Relaxed structures from a DFT study of these cases:
- an In vacancy with added 2 H near the interface of amorphous Al2O3 on amorphous In3GaZn2O8
- an In vacancy near the interface of amorphous Al2O3 on amorphous In3GaZn2O8

They can include metastable forms and reference structures, such as a clean host or a free molecule. Learned potentials proposed many of the starting structures, and made any amorphous part.

A periodic cell (Al52Ga10H2In29O158Zn20, charge +3), relaxed in r2SCAN:
271
Lattice="11 0 0 0 11 0 0 0 26.1985" pbc="T T T"
O 0.35 10.111 0.212
In 8.284 3.528 0.303
O 7.519 9.467 0.262
In 2.552 3.778 0.641
O 5.569 7.124 0.646
Zn 6.874 0.209 0.845
Zn 3.555 0.391 0.784
Ga 5.729 5.238 1.078
O 9.23 5.175 1.069
In 3.492 7.475 1.123
In 9.393 9.172 1.087
O 5.95 3.195 1.175
O 1.341 7.769 1.194
In 0.093 6.076 1.419
O 3.849 5.232 1.455
Zn 0.067 2.47 1.599
O 9.188 2.33 1.733
O 3.269 9.718 1.747
O 3.279 2.083 1.944
Zn 1.331 9.743 1.962
O 1.026 4.016 2.3
O 9.399 7.539 2.416
O 5.827 0.157 2.485
O 8.824 10.627 2.534
O 0.854 0.842 2.571
Zn 8.431 5.777 2.73
In 5.302 2.174 2.839
O 6.502 5.625 2.819
O 3.936 7.311 3.2
Zn 4.083 5.235 3.441
Ga 10.307 0.155 3.483
Ga 2.316 1.591 3.494
Zn 8.834 2.797 3.536
O 0.54 6.56 3.631
O 0.198 9.488 3.627
In 4.26 9.527 3.58
O 7.138 2.043 3.99
O 9.404 4.551 4.061
Ga 10.162 7.778 4.11
In 7.235 10.754 4.149
O 3.556 0.45 4.304
O 4.691 3.59 4.277
In 0.621 4.489 4.334
Zn 2.289 7.18 4.297
O 6.116 8.987 4.266
O 10.044 1.57 4.594
In 6.352 6.938 4.563
O 2.614 5.337 4.837
O 1.758 2.625 4.927
O 8.493 7.151 5.005
O 2.862 8.815 5.221
Zn 1.095 9.566 5.387
O 8.847 10.198 5.503
In 6.304 2.961 5.684
O 6.805 5.081 5.874
O 10.794 8.143 5.909
O 6.361 0.55 6.034
Zn 4.321 0.543 6.07
In 8.941 5.073 6.083
In 3.165 3.925 6.172
O 4.984 6.985 6.179
O 0.095 4.915 6.347
In 9.172 1.05 6.416
Zn 1.137 1.683 6.551
O 4.516 2.404 6.664
O 8.144 2.997 6.772
In 8.824 8.446 6.788
O 1.007 10.756 6.87
Zn 0.367 6.643 7.098
In 3.796 8.342 7.116
Zn 5.767 5.729 7.388
O 10.543 2.158 7.508
O 9.306 6.488 7.684
O 4.262 10.362 7.667
O 2.117 2.881 7.77
O 1.733 7.854 7.905
O 7.103 8.777 7.865
In 6.418 10.787 8.025
O 4.174 4.757 8.068
Ga 0.913 9.551 8.243
O 8.422 0.495 8.344
In 4.065 2.653 8.722
In 8.028 2.564 8.833
O 10.169 9.253 8.86
O 6.05 1.843 8.961
In 0.413 3.142 9.114
O 6.474 5.917 9.239
O 4.281 7.984 9.225
Zn 8.558 5.686 9.273
O 9.362 3.947 9.683
In 6.507 8.065 9.746
O 1.842 9.765 9.845
Zn 2.306 7.618 9.919
In 3.983 10.138 9.943
O 3.353 1.21 10.077
In 4.541 5.482 10.078
In 9.363 0.031 10.157
O 6.091 10.14 10.153
O 10.881 1.418 10.301
O 1.878 3.824 10.425
O 8.537 7.278 10.439
Ga 10.176 8.114 10.371
O 0.527 6.949 10.579
Zn 1.531 0.523 10.676
O 4.655 3.472 10.742
O 8.037 1.623 10.869
Zn 6.014 1.788 10.938
O 3.114 6.381 11.204
Ga 3.069 2.742 11.5
O 9.99 9.583 11.565
In 1.366 5.392 11.818
O 6.186 7.257 11.813
In 9.247 2.94 11.877
O 3.724 9.798 12.05
Zn 8.079 6.432 12.153
O 2.051 1.417 12.309
O 10.86 4.025 12.396
O 7.995 4.591 12.512
O 5.33 1.352 12.649
O 5.922 8.244 12.797
Zn 5.349 10.41 12.857
O 2.965 3.984 13.029
O 10.009 1.438 13.319
Ga 9.99 9.071 13.343
H 4.436 7.623 13.444
O 8.705 7.723 13.446
In 2.476 9.312 13.543
Ga 0.826 1.377 13.635
H 2.422 3.553 13.729
O 0.65 8.293 13.704
Zn 4.124 5.257 13.99
O 0.956 5.634 13.997
O 3.67 7.275 13.956
Ga 5.814 2.284 14.13
O 5.708 4.136 14.111
Al 10.965 4.206 14.138
Al 7.572 4.321 14.217
O 7.655 2.513 14.395
O 1.329 10.849 14.486
In 7.142 8.386 14.635
O 6.27 10.293 14.564
O 1.02 2.894 14.691
O 9.434 4.544 14.929
O 9.449 9.976 14.859
Al 0.723 7.043 14.963
In 9.072 1.135 15.2
O 7.321 5.794 15.329
O 3.071 9.286 15.585
O 5.21 1.594 15.783
O 10.191 7.247 15.853
Al 3.686 7.6 15.933
O 4.087 5.744 15.982
Al 8.999 5.935 15.981
O 5.629 7.666 15.98
Al 6.068 0.045 16.157
O 1.961 6.85 16.156
Al 1.841 10.46 16.193
Al 9.773 8.97 16.326
O 2.965 3.485 16.366
Al 5.811 5.827 16.428
Al 1.26 2.635 16.515
O 10.386 2.072 16.617
O 8.083 8.499 16.637
O 7.728 0.42 16.702
Al 2.418 5.156 16.682
O 2.042 1.082 16.807
Al 4.528 2.856 16.905
O 0.324 9.67 16.907
O 0.605 4.312 17.031
O 5.79 4.129 17.178
O 5.479 9.863 17.347
Al 9.799 3.538 17.442
O 8.886 5.103 17.517
Al 6.544 8.294 17.506
O 8.066 2.829 17.857
O 3.852 7.767 17.866
O 6.638 6.396 17.977
Al 7.282 4.391 18.135
O 2.606 10.222 18.157
Al 7.89 1.163 18.315
O 4.235 1.964 18.382
O 2.525 5.31 18.439
Al 4.115 9.416 18.373
Al 0.845 9.602 18.646
Al 2.549 1.095 18.651
O 1.417 2.54 18.733
Al 2.712 6.96 18.949
Al 1.107 4.35 19.072
O 6.475 0.564 19.193
O 10.206 3.469 19.227
O 1.318 7.981 19.153
O 10.143 9.076 19.241
O 9.333 0.827 19.31
O 6.815 8.555 19.253
O 0.81 0.182 19.538
Al 10.891 1.811 19.524
O 0.029 5.726 19.502
Al 7.206 6.814 19.694
Al 5.066 1.534 19.927
O 7.504 4.727 19.883
Al 10.656 7.434 19.894
Al 9.418 5.018 20.024
O 8.92 6.804 20.049
O 4.528 9.371 20.156
Al 6.377 9.995 20.328
Al 9.462 10.321 20.259
O 3.356 0.876 20.355
O 3.44 6.781 20.534
O 5.877 2.851 20.927
O 1.847 4.274 20.861
O 5.928 6.401 20.874
O 7.97 10.204 21.106
O 0.438 1.884 21.258
Al 6.1 4.652 21.317
Al 4.812 7.768 21.312
Al 0.948 0.173 21.446
O 5.548 0.38 21.413
Al 3.79 10.512 21.487
Al 2.938 5.475 21.594
O 0.154 7.427 21.618
O 2.088 9.827 21.558
O 9.771 4.64 21.721
O 10.42 10.365 21.72
O 6.152 8.786 21.977
Al 1.377 3.074 22.076
O 4.343 4.572 22.201
Al 6.416 1.727 22.268
Al 1.712 8.171 22.411
Al 0.108 5.738 22.567
O 3.613 8.241 22.606
O 8.109 2.166 22.715
O 1.879 6.304 22.741
Al 7.555 9.516 22.679
O 7.151 4.792 22.826
Al 8.714 3.898 22.936
O 2.766 2.382 22.98
O 0.686 4.051 23.317
O 3.95 10.89 23.32
O 0.977 0.406 23.443
Al 10.463 9.994 23.434
Al 4.109 3.404 23.524
O 8.993 8.876 23.482
O 5.556 2.381 23.693
O 7.014 10.983 23.656
Al 2.617 0.851 23.887
O 10.044 5.976 23.929
O 0.744 8.792 23.875
O 4.999 6.391 24.094
Al 8.332 1.216 24.249
Al 6.553 5.724 24.242
Al 4.118 7.849 24.233
Al 5.359 10.741 24.392
Al 9.271 7.393 24.477
O 9.785 0.278 24.575
O 9.297 3.499 24.582
O 7.559 7.081 24.849
O 5.344 9.041 24.849
Al 0.013 3.978 24.928
O 3.981 3.396 25.306
Al 0.473 0.665 25.361
O 2.79 8.009 25.365
O 2.298 0.708 25.572
Al 5.649 2.58 25.615
O 6.571 4.573 25.589
O 7.426 1.758 25.678
Al 1.004 8.426 25.651
O 5.148 0.746 25.85
O 0.356 2.398 25.839
Al 6.534 8.169 25.841
O 10.241 7.816 25.882
O 1.014 4.996 25.989

A periodic cell (Al52Ga10H2In29O158Zn20, charge -1), relaxed in r2SCAN:
271
Lattice="11 0 0 0 11 0 0 0 26.1985" pbc="T T T"
O 7.524 9.443 0.24
O 0.366 10.12 0.176
In 8.309 3.479 0.298
In 2.54 3.763 0.596
O 5.58 7.103 0.594
Zn 6.871 0.185 0.847
Zn 3.548 0.392 0.762
Ga 5.739 5.212 1.039
O 9.258 5.175 0.954
O 5.944 3.156 1.143
In 3.502 7.464 1.078
O 1.348 7.763 1.148
In 9.382 9.14 1.126
O 3.858 5.213 1.398
In 0.112 6.055 1.398
Zn 0.024 2.493 1.565
O 9.156 2.274 1.739
O 3.269 9.717 1.717
O 3.277 2.074 1.904
Zn 1.331 9.748 1.94
O 1.022 4.037 2.238
O 9.411 7.495 2.42
O 5.822 0.146 2.465
O 0.832 0.866 2.554
O 8.83 10.552 2.601
O 6.542 5.61 2.74
Zn 8.476 5.691 2.662
In 5.314 2.156 2.836
O 3.958 7.301 3.129
Zn 4.128 5.226 3.398
Ga 10.321 0.16 3.506
Ga 2.323 1.583 3.462
Zn 8.851 2.73 3.578
O 0.567 6.562 3.59
O 0.223 9.491 3.598
In 4.3 9.516 3.552
O 7.129 1.992 3.999
O 9.44 4.519 4.008
Ga 10.169 7.754 4.127
O 6.185 8.961 4.138
O 4.702 3.578 4.235
In 7.261 10.748 4.222
O 3.547 0.434 4.281
In 0.647 4.494 4.298
Zn 2.319 7.184 4.25
In 6.457 6.922 4.523
O 9.964 1.479 4.687
O 2.651 5.352 4.777
O 1.753 2.645 4.852
O 8.538 7.161 5.039
O 2.974 8.762 5.189
Zn 1.196 9.515 5.335
In 6.302 2.888 5.714
O 6.86 5 5.7
O 8.765 10.187 5.701
O 10.843 8.155 5.869
O 6.288 0.528 6.05
Zn 4.225 0.516 6.114
In 3.18 3.971 6.149
In 8.961 5.035 6.057
O 5.243 7.045 6.216
O 0.107 4.914 6.292
Zn 1.202 1.672 6.493
In 9.136 1.013 6.643
O 4.468 2.398 6.638
O 8.137 2.975 6.836
O 1.224 10.735 6.784
In 8.876 8.45 6.942
Zn 0.398 6.649 7.059
In 3.909 8.265 7.139
Zn 5.911 5.61 7.314
O 10.655 1.956 7.545
O 9.364 6.463 7.636
O 2.091 2.994 7.696
O 4.224 10.309 7.674
O 1.802 7.861 7.823
O 4.184 4.86 7.978
Ga 0.957 9.559 8.147
In 6.392 10.894 8.078
O 7.217 8.865 8.165
O 8.335 0.639 8.65
In 3.98 2.815 8.723
O 10.257 9.088 8.693
In 7.838 2.834 8.947
O 5.917 1.965 8.975
In 0.345 3.119 9.032
O 6.781 5.139 9.039
O 4.299 7.697 9.181
Zn 8.634 5.768 9.264
O 9.486 4.032 9.703
Zn 2.404 7.652 9.812
O 1.776 9.846 9.811
O 3.114 1.392 10.033
In 4.861 5.694 9.975
In 3.806 10.384 9.963
O 5.814 10.404 10.064
In 6.912 8.614 10.222
Ga 10.341 8.207 10.339
O 1.718 3.853 10.371
O 10.593 1.541 10.503
O 0.691 6.993 10.539
O 8.702 7.304 10.501
Zn 1.254 0.59 10.672
O 4.536 3.682 10.694
In 8.925 0.209 10.775
O 7.849 2.067 11.028
Zn 5.892 2.228 11.002
O 3.249 6.496 11.325
O 6.133 6.976 11.438
Ga 2.938 2.862 11.535
O 10.35 9.6 11.605
In 1.43 5.394 11.746
In 9.453 3.135 11.826
O 7.599 9.908 11.824
O 3.989 9.713 12.011
H 5.474 7.341 12.053
Zn 8.105 6.401 12.153
H 3.492 6.898 12.204
O 1.961 1.431 12.272
Zn 5.782 10.572 12.47
O 5.231 1.461 12.629
O 8.031 4.593 12.584
O 10.853 4.414 12.658
O 2.788 4.173 12.869
O 9.965 1.406 13.261
Ga 10.094 8.956 13.324
O 8.687 7.673 13.48
In 2.689 9.189 13.498
Ga 0.807 1.275 13.634
O 0.708 8.072 13.761
Zn 3.984 5.189 13.922
O 3.617 7.277 13.897
Ga 5.745 2.301 14.143
O 5.678 4.152 14.143
Al 7.572 4.268 14.252
Al 0.098 4.17 14.374
O 1.333 10.685 14.382
O 7.59 2.481 14.481
O 6.219 10.313 14.489
In 7.285 8.587 14.654
O 0.843 2.662 14.819
O 9.447 9.875 14.842
O 1.239 5.38 14.881
O 9.482 4.432 15.068
In 9.06 1.122 15.171
Al 0.813 7.045 15.198
O 7.362 5.681 15.399
O 3.19 9.335 15.581
O 5.137 1.579 15.785
Al 3.748 7.599 15.797
O 4.051 5.73 15.902
O 5.697 7.632 15.861
O 10.192 7.189 15.959
Al 6.008 0.035 16.096
Al 9.021 5.842 16.058
Al 1.846 10.391 16.098
Al 5.784 5.769 16.34
O 2.873 3.436 16.385
O 2.042 7.084 16.423
Al 9.774 8.924 16.361
Al 2.335 5.163 16.472
Al 1.204 2.531 16.6
O 7.677 0.383 16.651
O 8.077 8.512 16.684
O 2.019 0.976 16.804
O 10.286 1.896 16.76
Al 4.438 2.833 16.904
O 0.349 9.614 16.874
O 0.452 4.156 17.135
O 5.703 4.101 17.181
O 5.485 9.843 17.303
Al 9.727 3.443 17.467
Al 6.486 8.23 17.465
O 8.854 5.045 17.619
O 7.968 2.781 17.86
O 6.604 6.349 17.935
O 4.033 7.718 17.866
Al 7.204 4.357 18.122
O 2.617 10.15 18.204
Al 7.856 1.098 18.272
O 2.469 5.256 18.293
Al 4.141 9.376 18.34
O 4.191 1.903 18.378
Al 2.521 1.007 18.647
Al 0.866 9.533 18.617
O 1.382 2.45 18.712
Al 2.719 6.912 18.759
Al 1.082 4.308 18.975
O 1.325 7.917 19.131
O 6.448 0.508 19.184
O 6.78 8.511 19.222
O 10.145 9.012 19.197
O 9.285 0.745 19.294
O 10.113 3.371 19.27
O 0.778 0.114 19.519
Al 10.843 1.744 19.492
O 0.005 5.657 19.477
Al 7.182 6.773 19.648
Al 5.036 1.479 19.909
O 7.436 4.686 19.874
Al 10.657 7.363 19.871
Al 9.386 4.973 19.958
O 8.891 6.76 19.997
O 4.523 9.346 20.14
Al 9.457 10.244 20.227
Al 6.365 9.944 20.305
O 3.327 0.827 20.368
O 3.425 6.731 20.413
O 1.86 4.209 20.781
O 5.91 6.374 20.846
O 5.842 2.805 20.899
O 7.963 10.127 21.081
O 0.428 1.832 21.229
Al 4.778 7.728 21.227
Al 6.073 4.622 21.272
Al 0.935 0.126 21.414
O 5.534 0.333 21.406
Al 2.917 5.448 21.496
O 2.063 9.775 21.538
Al 3.768 10.446 21.478
O 0.101 7.406 21.598
O 9.711 4.657 21.698
O 10.401 10.332 21.702
Al 1.371 3.045 22.013
O 6.13 8.736 21.954
O 4.326 4.55 22.146
Al 6.39 1.694 22.231
Al 1.673 8.098 22.353
Al 0.103 5.728 22.501
O 3.603 8.195 22.543
O 8.088 2.116 22.669
O 1.89 6.252 22.679
Al 7.541 9.454 22.654
O 7.116 4.746 22.793
O 2.757 2.362 22.943
Al 8.679 3.848 22.879
O 0.655 4.016 23.243
O 3.927 10.85 23.309
O 0.973 0.369 23.424
Al 10.459 9.955 23.413
Al 4.098 3.392 23.48
O 8.985 8.832 23.467
O 7.009 10.934 23.631
O 5.541 2.351 23.657
O 0.735 8.749 23.847
Al 2.606 0.842 23.86
O 10.14 5.944 23.966
O 4.994 6.353 24.077
Al 8.314 1.175 24.212
Al 6.545 5.683 24.215
Al 4.116 7.816 24.175
Al 5.352 10.709 24.364
O 9.775 0.258 24.535
O 9.259 3.5 24.525
Al 9.297 7.352 24.469
O 7.572 7.037 24.807
O 5.358 9.004 24.795
Al 10.966 4.067 24.857
Al 0.456 0.687 25.333
O 3.982 3.382 25.262
O 2.803 8.017 25.322
O 2.288 0.758 25.549
O 7.421 1.727 25.639
Al 5.65 2.564 25.586
O 6.572 4.529 25.557
Al 1.005 8.429 25.625
O 5.141 0.719 25.812
O 0.305 2.428 25.788
Al 6.55 8.142 25.799
O 1.042 5.008 25.929
O 10.23 7.838 25.872

A periodic cell (Al52Ga10H2In29O158Zn20, charge -1), relaxed in r2SCAN:
271
Lattice="11 0 0 0 11 0 0 0 26.1985" pbc="T T T"
O 7.519 9.442 0.234
O 0.347 10.116 0.174
In 8.297 3.481 0.299
In 2.529 3.787 0.592
O 5.581 7.104 0.595
Zn 3.529 0.405 0.75
Zn 6.873 0.188 0.847
Ga 5.73 5.214 1.043
O 9.218 5.188 0.973
In 3.5 7.474 1.074
O 1.345 7.765 1.146
In 9.377 9.151 1.121
O 5.926 3.159 1.151
O 3.847 5.233 1.392
In 0.079 6.071 1.396
Zn 0.028 2.5 1.552
O 9.163 2.273 1.723
O 3.262 9.737 1.717
O 3.266 2.094 1.879
Zn 1.324 9.745 1.932
O 1.007 4.045 2.242
O 9.393 7.508 2.42
O 5.836 0.132 2.471
O 0.836 0.87 2.545
O 8.821 10.566 2.593
Zn 8.431 5.721 2.676
In 5.291 2.143 2.842
O 6.495 5.629 2.772
O 3.969 7.331 3.125
Ga 2.321 1.6 3.436
Zn 4.166 5.269 3.39
Ga 10.316 0.174 3.494
In 4.322 9.559 3.533
Zn 8.861 2.762 3.552
O 0.561 6.586 3.584
O 0.208 9.502 3.577
O 7.13 2.032 3.951
O 9.416 4.554 4.01
Ga 10.15 7.771 4.125
O 3.638 0.537 4.246
O 4.689 3.596 4.225
Zn 2.322 7.212 4.234
O 6.165 9.003 4.241
In 7.285 10.776 4.235
In 0.629 4.522 4.289
In 6.434 6.952 4.591
O 9.965 1.508 4.661
O 1.754 2.648 4.837
O 2.655 5.383 4.768
O 8.522 7.186 5.047
O 2.977 8.818 5.143
Zn 1.177 9.523 5.312
In 6.386 2.941 5.692
O 8.807 10.208 5.692
O 6.84 5.048 5.752
O 10.836 8.172 5.851
In 3.193 3.911 6.024
O 6.402 0.635 6.066
Zn 4.346 0.65 6.063
In 8.961 5.07 6.072
O 0.109 4.921 6.279
O 5.201 7.041 6.286
Zn 1.258 1.657 6.503
In 9.168 1.054 6.625
O 4.569 2.531 6.675
O 8.218 3.026 6.815
O 1.276 10.73 6.758
Zn 0.413 6.66 7.026
In 8.888 8.489 6.967
In 3.913 8.389 7.092
Zn 5.871 5.595 7.393
O 10.724 1.921 7.561
O 9.392 6.5 7.627
O 4.322 10.447 7.572
O 2.155 3.042 7.655
O 1.804 7.868 7.766
Ga 0.961 9.573 8.133
In 6.438 10.949 8.124
O 7.218 8.926 8.188
O 4.255 4.983 8.314
O 8.391 0.676 8.622
O 10.266 9.117 8.7
In 4.001 2.88 8.765
O 5.949 1.965 8.943
In 7.861 2.898 8.94
In 0.406 3.121 9.028
O 6.955 4.987 9.005
O 4.202 8.21 9.202
Zn 8.748 5.778 9.288
O 9.582 4.029 9.707
Zn 2.464 7.552 9.704
O 1.756 9.914 9.766
In 3.835 10.302 9.781
O 3.185 1.36 10.01
In 5.148 5.512 10.223
In 6.896 8.578 10.238
O 5.827 10.468 10.214
Ga 10.423 8.21 10.343
O 1.818 3.816 10.363
O 10.69 1.563 10.517
O 0.788 6.991 10.523
O 8.81 7.312 10.484
Zn 1.355 0.624 10.64
In 9.062 0.2 10.68
O 4.647 3.538 10.823
Zn 5.938 2.016 10.956
O 7.909 2.021 10.992
O 3.372 6.411 11.194
O 6.217 6.933 11.313
Ga 3.002 2.858 11.572
O 10.457 9.587 11.62
In 1.491 5.384 11.718
In 9.471 3.137 11.81
O 7.785 9.892 11.767
H 3.71 6.913 11.963
Zn 7.985 6.398 12.068
O 3.675 10.055 12.121
O 2.077 1.394 12.317
H 3.457 10.992 12.319
Zn 6.138 10.658 12.464
O 10.907 4.393 12.625
O 8.047 4.577 12.559
O 5.289 1.381 12.668
O 2.81 4.19 12.88
O 9.987 1.413 13.248
Ga 10.005 8.937 13.293
O 8.638 7.631 13.456
Ga 0.822 1.267 13.619
In 2.528 9.077 13.572
O 0.619 8.03 13.802
Zn 3.991 5.242 13.915
O 3.538 7.275 13.946
O 5.678 4.156 14.135
Ga 5.751 2.311 14.153
Al 7.589 4.268 14.226
Al 0.097 4.159 14.346
O 1.302 10.683 14.407
O 7.595 2.477 14.481
O 6.248 10.244 14.465
In 7.207 8.442 14.649
O 0.843 2.654 14.81
O 9.429 9.867 14.826
O 1.222 5.357 14.905
O 9.474 4.441 15.026
In 9.064 1.095 15.151
Al 0.766 7.007 15.24
O 7.344 5.679 15.389
O 3.133 9.311 15.623
O 5.135 1.546 15.775
Al 3.702 7.579 15.841
O 4.022 5.708 15.914
O 5.65 7.595 15.877
O 10.152 7.172 15.988
Al 9.001 5.816 16.054
Al 1.804 10.384 16.123
Al 6.015 10.994 16.066
Al 5.759 5.733 16.34
Al 9.73 8.918 16.341
O 2.857 3.405 16.395
Al 2.315 5.13 16.483
O 2 7.052 16.467
O 7.67 0.362 16.64
Al 1.179 2.515 16.594
O 10.271 1.884 16.747
O 8.035 8.495 16.668
O 1.992 0.965 16.822
Al 4.423 2.792 16.902
O 0.304 9.604 16.888
O 0.432 4.132 17.151
O 5.687 4.067 17.174
O 5.463 9.822 17.287
Al 9.707 3.413 17.482
Al 6.459 8.209 17.469
O 8.828 5.009 17.605
O 7.948 2.751 17.87
O 6.579 6.321 17.934
O 4.005 7.708 17.869
Al 7.184 4.326 18.123
O 2.585 10.137 18.22
Al 7.835 1.067 18.266
O 2.456 5.229 18.305
Al 4.116 9.37 18.333
O 4.173 1.873 18.382
Al 0.83 9.516 18.628
Al 2.496 0.994 18.66
O 1.359 2.433 18.736
Al 2.684 6.895 18.753
Al 1.066 4.288 18.984
O 1.296 7.9 19.14
O 6.428 0.48 19.184
O 6.758 8.488 19.222
O 10.118 8.993 19.217
O 9.263 0.727 19.295
O 10.084 3.349 19.284
O 0.748 0.096 19.534
Al 10.82 1.728 19.509
O 10.984 5.635 19.485
Al 7.16 6.748 19.645
Al 5.018 1.455 19.913
O 7.415 4.664 19.875
Al 10.632 7.344 19.876
Al 9.366 4.951 19.968
O 8.868 6.736 19.995
O 4.505 9.333 20.136
Al 9.436 10.232 20.236
Al 6.346 9.924 20.306
O 3.306 0.811 20.379
O 3.401 6.72 20.409
O 1.841 4.197 20.789
O 5.888 6.354 20.843
O 5.822 2.785 20.902
O 7.942 10.113 21.086
O 0.404 1.819 21.244
Al 4.758 7.713 21.218
Al 6.051 4.604 21.272
Al 0.912 0.113 21.423
O 5.516 0.315 21.409
Al 2.9 5.437 21.495
O 2.04 9.761 21.544
Al 3.748 10.424 21.482
O 0.077 7.389 21.604
O 9.692 4.645 21.707
O 10.376 10.323 21.713
Al 1.354 3.032 22.018
O 6.113 8.716 21.952
O 4.308 4.537 22.147
Al 6.372 1.676 22.234
Al 1.653 8.085 22.352
Al 0.089 5.716 22.503
O 3.589 8.19 22.537
O 8.069 2.105 22.674
O 1.877 6.244 22.68
Al 7.52 9.44 22.658
O 7.095 4.734 22.794
O 2.74 2.349 22.946
Al 8.656 3.835 22.882
O 0.645 4.01 23.245
O 3.91 10.836 23.314
O 0.953 0.356 23.429
Al 10.439 9.945 23.421
Al 4.082 3.379 23.48
O 8.966 8.822 23.476
O 6.992 10.927 23.632
O 5.524 2.338 23.66
O 0.716 8.737 23.849
Al 2.587 0.828 23.859
O 10.136 5.933 23.976
O 4.979 6.351 24.078
Al 8.294 1.165 24.216
Al 6.528 5.676 24.214
Al 4.107 7.817 24.169
Al 5.336 10.707 24.369
O 9.756 0.251 24.541
O 9.24 3.502 24.528
Al 9.288 7.341 24.474
O 7.561 7.025 24.806
O 5.352 9 24.793
Al 10.947 4.074 24.854
Al 0.437 0.687 25.329
O 3.967 3.382 25.261
O 2.796 8.024 25.319
O 2.266 0.75 25.545
O 7.406 1.724 25.644
Al 5.635 2.566 25.591
O 6.555 4.523 25.557
Al 0.996 8.423 25.624
O 5.129 0.719 25.817
O 0.293 2.43 25.777
Al 6.546 8.139 25.795
O 1.015 5.013 25.936
O 10.221 7.826 25.88
